Relaxed surfaces of BaSrRe2O6 (Fm-3m)

Miller indices refer to the conventional cell with roughly a = 8.0 Å. A slab's termination, or an adsorbate's site, needn't be the most stable one. Unless it was free, the lattice is the bulk crystal's, which may come from another functional.

A (110) slab (4 Ba, 24 O, 8 Re and 4 Sr atoms), relaxed in r2SCAN:
40
Lattice="5.6715 0 0 0 8.0208 0 0 0 27.1431" pbc="T T F"
O 1.093 1.852 8.033
O 1.093 6.166 8.034
Re 5.291 1.98 8.996
Ba 2.466 4.008 9.03
O 5.35 4.009 9.021
Re 5.292 6.03 8.996
O 5.142 8.019 9.111
Sr 2.462 8.018 9.288
O 4.218 2.065 10.493
O 4.218 5.954 10.493
O 1.615 2.059 10.96
O 1.615 5.964 10.96
Ba 0.274 0 12.083
O 3.149 0 12.118
Sr 0.287 4.011 12.08
Re 3.115 2.023 12.181
O 3.121 4.011 12.217
Re 3.115 5.999 12.181
O 4.752 2.069 13.411
O 4.752 5.952 13.411
O 1.916 1.941 13.732
O 1.916 6.08 13.732
O 0.285 0 14.926
Re 0.28 1.988 14.962
O 0.313 4.011 15.025
Re 0.28 6.033 14.962
Sr 3.123 0 15.063
Ba 3.11 4.011 15.06
O 4.451 1.953 16.184
O 4.451 6.069 16.183
O 1.382 1.943 16.651
O 1.383 6.076 16.65
Sr 5.298 4.007 17.855
O 2.306 4.008 18.032
Re 2.456 2.02 18.147
Re 2.456 5.99 18.147
O 2.514 8.019 18.123
Ba 5.302 8.018 18.113
O 3.929 2.156 19.11
O 3.929 5.863 19.11

A (110) slab (4 Ba, 24 O, 8 Re and 4 Sr atoms, net moment 0.3 μB), relaxed in r2SCAN with the first 20 atoms held:
40
Lattice="5.6715 0 0 0 8.0208 0 0 0 25.7252" pbc="T T F"
O 1.418 2.005 10.736
O 4.254 2.005 10.736
O 1.418 6.016 10.736
O 4.254 6.016 10.736
Ba 0 0 12.154
O 2.836 0 12.154
Re 2.836 2.005 12.154
Sr 0 4.01 12.154
O 2.836 4.01 12.154
Re 2.836 6.016 12.154
O 1.418 2.005 13.572
O 4.254 2.005 13.572
O 1.418 6.016 13.572
O 4.254 6.016 13.572
O 0 0 14.989
Sr 2.836 0 14.989
Re 0 2.005 14.989
O 0 4.01 14.989
Ba 2.836 4.01 14.989
Re 0 6.016 14.989
O 1.403 1.921 8.127
O 4.269 1.921 8.127
O 1.403 6.097 8.138
O 4.268 6.097 8.138
Sr 2.836 0.01 9.044
Ba 2.836 4.002 8.992
Re 0 1.979 9.218
Re 0 6.041 9.218
O 0 4.022 9.339
O 0 8.015 9.403
O 1.148 2.033 16.668
O 4.523 2.033 16.668
O 1.149 5.988 16.668
O 4.523 5.988 16.668
O 2.836 0 17.467
Re 2.836 2.016 17.486
Re 2.836 6.007 17.486
O 2.836 4.011 17.623
Sr 0 4.011 17.693
Ba 0 0 17.995

A (311) slab (5 Ba, 30 O, 10 Re and 5 Sr atoms, net moment 2 μB), relaxed in r2SCAN with the first 20 atoms held:
50
Lattice="5.6715 0 0 -2.8358 9.4052 0 0 0 27.2872" pbc="T T F"
O 0 2.565 11.528
Sr 2.836 2.565 11.528
O -1.418 7.268 11.528
O 1.418 7.268 11.528
Re 0 8.55 12.132
O 1.418 0.428 12.737
O 4.254 0.428 12.737
Ba 0 5.13 12.737
O 2.836 5.13 12.737
Re 0 1.71 13.341
O 1.418 2.993 13.946
O 4.254 2.993 13.946
O 0 7.695 13.946
Sr 2.836 7.695 13.946
Re 2.836 4.275 14.55
O 0 0.855 15.155
Ba 2.836 0.855 15.155
O -1.418 5.558 15.155
O 1.418 5.558 15.155
Re 0 6.84 15.76
O 2.867 1.964 6.914
O -0.079 8.756 7.734
Ba 2.833 4.378 7.825
O 0.025 4.425 8.105
Re 2.84 0.978 8.393
O 2.774 6.795 9.115
O 4.219 2.216 9.243
Sr 0.011 6.798 9.246
O 1.526 2.183 9.274
Re -0.001 3.438 9.706
Ba 2.847 9.357 10.208
O 2.85 0.006 10.33
O 4.245 4.701 10.331
O 1.405 4.661 10.38
Re 2.829 5.991 10.91
Sr -0.006 3.202 16.152
O 2.852 3.446 16.369
O -1.416 8.115 16.351
O 1.415 8.107 16.368
Re 2.833 9.37 17.064
O 1.431 1.199 17.631
Ba 2.832 6 17.567
O 4.227 1.178 17.652
O -0.005 6.182 17.797
Re 2.835 2.412 18.314
Sr -0.046 8.613 18.636
O 2.881 8.364 18.697
Re -0.002 4.63 18.88
O 1.557 3.743 19.046
O 4.121 3.728 19.052

A (211) slab (7 Ba, 42 O, 14 Re and 7 Sr atoms), relaxed in r2SCAN:
70
Lattice="5.6715 0 0 0 13.8924 0 0 0 27.2606" pbc="T T F"
O 4.744 4.713 7.922
O 4.454 11.737 8.103
Ba 5.632 9.355 8.478
Sr 5.67 2.425 8.694
O 2.443 2.493 8.883
O 2.522 9.462 8.906
Re 5.43 5.87 9.042
O 4.233 0.458 9.05
O 4.173 7.272 9.073
Re 5.384 12.866 9.058
O 1.207 0.091 9.637
O 1.163 7.014 9.767
O 0.318 4.447 10.235
O 0.372 11.451 10.235
Re 2.779 1.23 10.265
Ba 2.842 4.635 10.341
Re 2.784 8.167 10.284
Sr 2.809 11.488 10.409
O 4.309 2.329 11.039
O 4.311 9.282 11.017
O 1.491 2.215 11.446
O 1.449 9.14 11.382
Re 0.038 10.395 11.945
O 2.917 13.83 11.937
Re 0.032 3.451 11.978
O 2.99 6.928 11.971
Ba 0.012 0.035 12.124
Sr 0.021 7.051 12.189
O 4.283 4.66 12.743
O 4.274 11.579 12.73
O 1.441 4.64 12.812
O 1.432 11.558 12.837
Sr 2.87 2.318 13.63
O 5.475 2.318 13.63
Re 2.884 5.795 13.633
Ba 2.876 9.264 13.63
O 5.564 9.264 13.63
Re 2.884 12.732 13.626
O 1.432 6.97 14.422
O 1.441 13.887 14.447
O 4.274 6.949 14.529
O 4.283 13.867 14.516
Ba 0.012 4.6 15.136
Sr 0.021 11.476 15.071
Re 0.032 1.184 15.282
O 2.917 4.697 15.322
Re 0.038 8.132 15.314
O 2.991 11.6 15.288
O 1.491 2.42 15.813
O 1.449 9.387 15.878
O 4.309 2.306 16.22
O 4.311 9.245 16.242
Ba 2.842 0 16.919
Sr 2.809 7.04 16.851
O 0.317 0.187 17.024
Re 2.78 3.405 16.994
O 0.372 7.076 17.025
Re 2.784 10.361 16.976
O 1.163 11.514 17.492
O 1.208 4.544 17.623
O 4.233 4.177 18.209
Re 5.384 5.662 18.201
O 4.173 11.256 18.186
Re 5.429 12.657 18.218
O 2.443 2.142 18.376
O 2.521 9.066 18.354
Sr 5.671 2.21 18.565
Ba 5.632 9.173 18.782
O 4.452 6.791 19.154
O 4.744 13.814 19.338

A (221) slab (8 Ba, 48 O, 16 Re and 8 Sr atoms, net moment 1.3 μB), relaxed in r2SCAN:
80
Lattice="5.6715 0 0 0 17.0146 0 0 0 26.4944" pbc="T T F"
O 4.936 7.575 7.981
O 2.976 16.751 8.235
O 1.66 6.435 8.324
O 4.513 14.386 8.315
Ba 0.157 16.548 8.372
Re 2.914 1.543 8.555
Sr 2.873 8.649 8.682
O 1.389 2.419 9.099
O 4.413 2.424 9.092
Re 0.09 6.652 9.225
O 1.458 10.667 9.359
O 4.179 10.724 9.383
Re 3.049 14.88 9.366
Sr 5.66 12.705 9.641
O 2.624 13.105 9.783
Ba 2.881 4.748 9.88
O 0.026 4.829 10.026
Re 0.06 2.861 10.529
O 4.096 7.082 10.451
Re 2.79 11.254 10.542
O 1.442 15.567 10.501
O 4.187 16.103 10.474
O 1.187 7.041 10.863
O 0.186 0.992 11.185
Ba 5.642 9.437 11.25
O 2.824 9.416 11.33
Sr 2.83 0.899 11.553
Re 0.037 16.106 11.798
O 4.274 3.244 11.896
O 1.449 3.304 11.886
Re 2.828 7.532 11.949
O 1.388 11.809 11.902
O 4.223 11.831 11.911
Ba 2.83 14.17 12.539
O 5.611 14.202 12.475
O 2.868 5.619 12.586
Sr 5.642 5.604 12.62
O 4.359 7.955 13.136
Re 5.664 12.315 13.219
O 4.304 16.607 13.246
Re 2.825 3.738 13.287
O 1.478 16.465 13.25
O 1.527 8.123 13.36
Ba 5.666 1.914 13.903
O 0.033 10.438 13.933
Sr 2.812 10.414 13.882
O 2.779 1.847 13.996
O 1.398 4.199 14.598
O 4.194 4.221 14.601
Re 5.661 8.513 14.555
O 1.44 12.831 14.576
O 4.289 12.771 14.597
Re 2.873 16.978 14.672
Sr 5.669 15.168 14.905
O 5.656 6.617 15.12
Ba 2.789 6.604 15.278
O 3.023 15.086 15.324
O 4.024 8.997 15.654
Re 5.604 4.819 15.946
Re 2.891 13.198 15.94
O 4.296 0.512 15.985
O 1.339 16.993 16.014
O 1.256 8.958 16.052
O 2.853 11.229 16.433
Ba 0.043 11.287 16.617
O 5.403 2.96 16.774
Sr 2.794 3.482 16.914
Re 0.183 1.218 17.078
O 1.315 5.38 17.163
O 4.265 5.455 17.169
Re 2.913 9.412 17.278
O 1.576 13.646 17.381
O 4.208 13.622 17.396
Sr 0.017 7.379 17.86
Re 0.062 14.504 17.907
O 1.644 1.633 18.12
Ba 2.966 16.48 18.063
O 4.477 9.653 18.182
O 0.094 16.312 18.222
O 2.076 8.531 18.539

A (221) slab (8 Ba, 48 O, 16 Re and 8 Sr atoms), relaxed in r2SCAN:
80
Lattice="5.6715 0 0 0 17.0146 0 0 0 26.4944" pbc="T T F"
O 4.918 7.545 7.962
O 1.649 6.422 8.315
O 2.946 16.754 8.26
O 4.494 14.414 8.359
Ba 0.143 16.58 8.406
Re 2.907 1.549 8.57
Sr 2.861 8.673 8.651
O 1.381 2.43 9.088
O 4.417 2.414 9.096
Re 0.083 6.651 9.217
O 1.44 10.625 9.339
O 4.161 10.695 9.35
Re 3.034 14.856 9.403
Sr 5.642 12.615 9.6
O 2.584 13.105 9.74
Ba 2.88 4.766 9.878
O 0.021 4.83 10.041
O 4.094 7.093 10.446
Re 0.06 2.863 10.536
Re 2.776 11.245 10.55
O 1.463 15.557 10.507
O 4.188 16.098 10.469
O 1.188 7.052 10.849
O 0.194 0.982 11.172
Ba 5.631 9.446 11.23
O 2.823 9.434 11.361
Sr 2.837 0.899 11.57
Re 0.042 16.101 11.81
O 4.278 3.236 11.902
O 1.452 3.297 11.886
Re 2.826 7.542 11.944
O 1.366 11.829 11.895
O 4.231 11.852 11.901
O 5.616 14.211 12.489
O 2.866 5.621 12.573
Sr 5.645 5.629 12.614
Ba 2.832 14.153 12.574
O 4.36 7.945 13.135
Re 5.663 12.32 13.209
O 4.312 16.609 13.241
Re 2.828 3.743 13.283
O 1.476 16.468 13.252
O 1.525 8.117 13.359
Ba 5.669 1.91 13.917
O 0.031 10.443 13.922
Sr 2.809 10.435 13.878
O 2.781 1.851 14.002
Re 5.662 8.522 14.55
O 1.398 4.21 14.593
O 4.204 4.234 14.596
O 1.443 12.828 14.589
O 4.29 12.769 14.608
Re 2.877 16.977 14.682
Sr 0 15.163 14.921
O 5.659 6.629 15.133
Ba 2.795 6.616 15.263
O 3.03 15.082 15.324
O 4.023 9.01 15.642
Re 5.613 4.818 15.943
O 4.296 0.507 15.986
O 1.258 8.97 16.047
Re 2.895 13.2 15.956
O 1.351 16.982 16.022
O 2.856 11.233 16.449
Ba 0.045 11.299 16.614
O 5.421 2.957 16.75
Sr 2.805 3.446 16.888
Re 0.197 1.206 17.091
O 1.325 5.366 17.144
O 4.275 5.437 17.153
Re 2.918 9.411 17.274
O 1.578 13.649 17.394
O 4.214 13.632 17.408
Sr 0.025 7.388 17.841
Re 0.069 14.513 17.921
O 1.659 1.647 18.133
Ba 2.978 16.494 18.084
O 4.484 9.642 18.176
O 0.109 16.324 18.231
O 2.085 8.515 18.529

A (331) slab (6 Ba, 36 O, 12 Re and 6 Sr atoms, net moment 0.3 μB), relaxed in r2SCAN with the first 24 atoms held:
60
Lattice="5.6715 0 0 2.8358 12.3608 0 0 0 26.8406" pbc="T T F"
Sr 2.836 0.651 11.58
O 5.672 0.651 11.58
O 4.254 6.831 11.58
O 7.089 6.831 11.58
Re 2.836 11.06 12.04
O 1.418 2.928 12.5
O 4.254 2.928 12.5
O 2.836 9.108 12.5
Ba 5.672 9.108 12.5
Re 2.836 7.156 12.96
O 2.836 5.205 13.42
Sr 5.672 5.205 13.42
O 4.254 11.385 13.42
O 7.089 11.385 13.42
Re 2.836 3.253 13.88
O 2.836 1.301 14.34
Ba 5.672 1.301 14.34
O 4.254 7.482 14.34
O 7.089 7.482 14.34
Re 5.672 11.71 14.8
O 1.418 3.578 15.26
O 4.254 3.578 15.26
Sr 2.836 9.759 15.26
O 5.672 9.759 15.26
O 4.879 1.928 7.651
O 2.796 3.597 8.067
Sr 5.99 4.174 8.063
O 7.608 10.128 8.516
Ba 3.329 12.25 8.616
Re 3.388 1.997 8.695
O 4.404 6.234 8.891
O 1.448 6.261 8.943
O 3.41 0.083 9.214
Sr 2.927 8.174 9.57
Re 6.158 10.48 9.635
O 5.807 8.554 9.846
O 1.575 2.11 9.853
Re 5.723 6.571 10.14
O 5.713 4.531 10.566
Ba 2.878 4.633 10.624
O 4.385 10.83 10.715
Re 5.702 2.561 11.098
Re 5.673 7.789 15.727
O 5.676 5.802 16.096
O 4.21 11.919 16.19
O 7.128 11.918 16.197
Ba 2.838 5.773 16.284
Re 5.676 3.916 16.722
O 5.674 1.988 16.961
O 4.332 8.082 17.209
O 7.013 8.083 17.209
Sr 2.839 2.123 17.402
Re 5.673 0.162 17.674
O 1.406 4.151 17.798
O 4.28 4.153 17.8
Re 2.837 8.814 17.98
Ba 5.674 10.798 18.297
O 2.838 10.566 18.543
O 1.432 0.527 18.718
O 4.246 0.528 18.722

A (111) slab (9 Ba, 54 O, 18 Re and 9 Sr atoms, net moment 5.5 μB), relaxed in r2SCAN with the first 30 atoms held:
90
Lattice="9.8234 0 0 4.9117 8.5073 0 0 0 28.5347" pbc="T T F"
Ba 0 0 12.531
O 4.912 0 12.531
O 2.456 1.418 12.531
O 7.368 1.418 12.531
Ba 4.912 2.836 12.531
O 9.823 2.836 12.531
O 2.456 4.254 12.531
O 7.368 4.254 12.531
O 4.912 5.672 12.531
Ba 9.823 5.672 12.531
O 7.368 7.089 12.531
O 12.279 7.089 12.531
Re 3.274 0 13.688
Re 8.186 2.836 13.688
Re 3.274 5.672 13.688
O 1.637 0 14.846
Sr 6.549 0 14.846
O 4.093 1.418 14.846
O 9.005 1.418 14.846
Sr 1.637 2.836 14.846
O 6.549 2.836 14.846
O 4.093 4.254 14.846
O 9.005 4.254 14.846
Sr 6.549 5.672 14.846
O 11.461 5.672 14.846
O 4.093 7.089 14.846
O 9.005 7.089 14.846
Re 0 0 16.004
Re 4.912 2.836 16.004
Re 9.823 5.672 16.004
Ba 6.549 0.002 7.845
Ba 11.458 2.835 7.849
Ba 6.551 5.67 7.849
O 9.039 1.363 8.087
O 4.126 1.474 8.088
O 6.484 2.832 8.087
O 4.128 4.201 8.094
O 9.035 4.311 8.09
O 11.397 5.669 8.089
O 9.039 7.035 8.089
O 13.945 7.148 8.088
O 6.486 8.506 8.093
Re 4.911 2.836 9.013
Re 9.824 5.672 9.013
Re 4.912 8.506 9.013
Sr 3.277 0 10.055
Sr 8.185 2.834 10.053
Sr 13.096 5.674 10.056
O 8.174 0.003 10.219
O 5.734 1.407 10.219
O 10.647 1.428 10.22
O 3.26 2.835 10.218
O 10.647 4.242 10.219
O 5.742 4.261 10.22
O 8.174 5.676 10.219
O 5.733 7.074 10.218
O 10.65 7.1 10.218
Re 6.549 0.001 11.385
Re 1.637 2.835 11.384
Re 6.549 5.671 11.384
Ba 8.239 2.902 16.936
Ba 13.022 5.735 17.021
Ba 8.306 8.485 17.093
O 8.195 0.022 17.227
O 0.854 1.402 17.161
O 3.265 2.847 17.187
O 10.639 4.21 17.168
O 5.72 4.265 17.161
O 8.151 5.653 17.173
O 10.575 6.99 17.234
O 5.716 7.081 17.171
O 5.776 1.487 17.304
Re 1.627 2.804 18.395
Re 6.509 5.639 18.363
Re 6.944 0.632 18.765
Sr 0.238 0.041 19.289
Sr 9.722 5.452 19.321
Sr 4.656 3.042 19.355
O 2.527 1.334 19.513
O 9.749 2.756 19.454
O 7.35 4.237 19.528
O 4.868 5.572 19.516
O 7.244 7.138 19.46
O 12.21 4.225 19.599
Re 7.845 2.36 19.928
O 12.542 7.748 19.987
Re 12.91 5.96 20.094
O 6.093 1.554 20.435
Re 8.402 8.32 20.367
O 9.625 7.317 21.079

A (111) slab (9 Ba, 54 O, 18 Re and 9 Sr atoms, net moment 3.4 μB), relaxed in r2SCAN with the first 30 atoms held:
90
Lattice="9.8234 0 0 4.9117 8.5073 0 0 0 28.5347" pbc="T T F"
Ba 0 0 12.531
O 4.912 0 12.531
O 2.456 1.418 12.531
O 7.368 1.418 12.531
Ba 4.912 2.836 12.531
O 9.823 2.836 12.531
O 2.456 4.254 12.531
O 7.368 4.254 12.531
O 4.912 5.672 12.531
Ba 9.823 5.672 12.531
O 7.368 7.089 12.531
O 12.279 7.089 12.531
Re 3.274 0 13.688
Re 8.186 2.836 13.688
Re 3.274 5.672 13.688
O 1.637 0 14.846
Sr 6.549 0 14.846
O 4.093 1.418 14.846
O 9.005 1.418 14.846
Sr 1.637 2.836 14.846
O 6.549 2.836 14.846
O 4.093 4.254 14.846
O 9.005 4.254 14.846
Sr 6.549 5.672 14.846
O 11.461 5.672 14.846
O 4.093 7.089 14.846
O 9.005 7.089 14.846
Re 0 0 16.004
Re 4.912 2.836 16.004
Re 9.823 5.672 16.004
Ba 6.524 0.041 7.84
Ba 1.614 2.794 7.84
Ba 6.597 5.672 7.84
O 1.567 0.012 8.067
O 9.056 1.366 8.067
O 4.139 1.472 8.067
O 6.479 2.817 8.067
O 4.124 4.206 8.114
O 9.024 4.323 8.068
O 11.404 5.669 8.113
O 9.029 7.022 8.067
O 13.943 7.14 8.114
Re 4.904 2.849 9.01
Re 9.838 5.671 9.01
Re 4.904 8.494 9.01
Sr 3.275 -0.001 10.02
Sr 8.186 2.835 10.021
Sr 3.273 5.671 10.098
O 8.159 0.023 10.214
O 0.808 1.395 10.229
O 5.715 1.437 10.229
O 3.247 2.819 10.214
O 10.636 4.218 10.214
O 5.764 4.265 10.214
O 8.21 5.674 10.229
O 5.759 7.074 10.214
O 10.641 7.122 10.213
Re 6.544 0.01 11.382
Re 1.631 2.825 11.382
Re 6.56 5.671 11.382
Ba 8.223 2.883 16.883
Ba 13.014 5.754 17.029
Ba 8.312 8.474 17.059
O 0.894 1.385 17.155
O 3.277 2.883 17.174
O 10.629 4.194 17.182
O 5.7 4.28 17.15
O 8.157 5.637 17.22
O 10.592 6.992 17.195
O 5.753 7.094 17.151
O 5.797 1.5 17.303
O 8.245 0.086 17.37
Re 1.672 2.771 18.387
Re 6.473 5.672 18.368
Re 6.909 0.719 18.855
Sr 9.742 5.419 19.248
O 2.653 1.29 19.432
Sr 4.674 3.081 19.38
Sr 5.18 8.5 19.357
O 4.778 5.662 19.476
O 7.211 7.12 19.543
O 9.867 2.566 19.586
O 7.123 4.204 19.621
O 12.211 4.227 19.594
Re 7.987 2.542 19.803
O 5.251 0.824 19.989
Re 12.853 6.006 20.109
O 12.533 7.811 20.085
Re 8.598 8.29 20.239
O 9.363 7.012 21.123
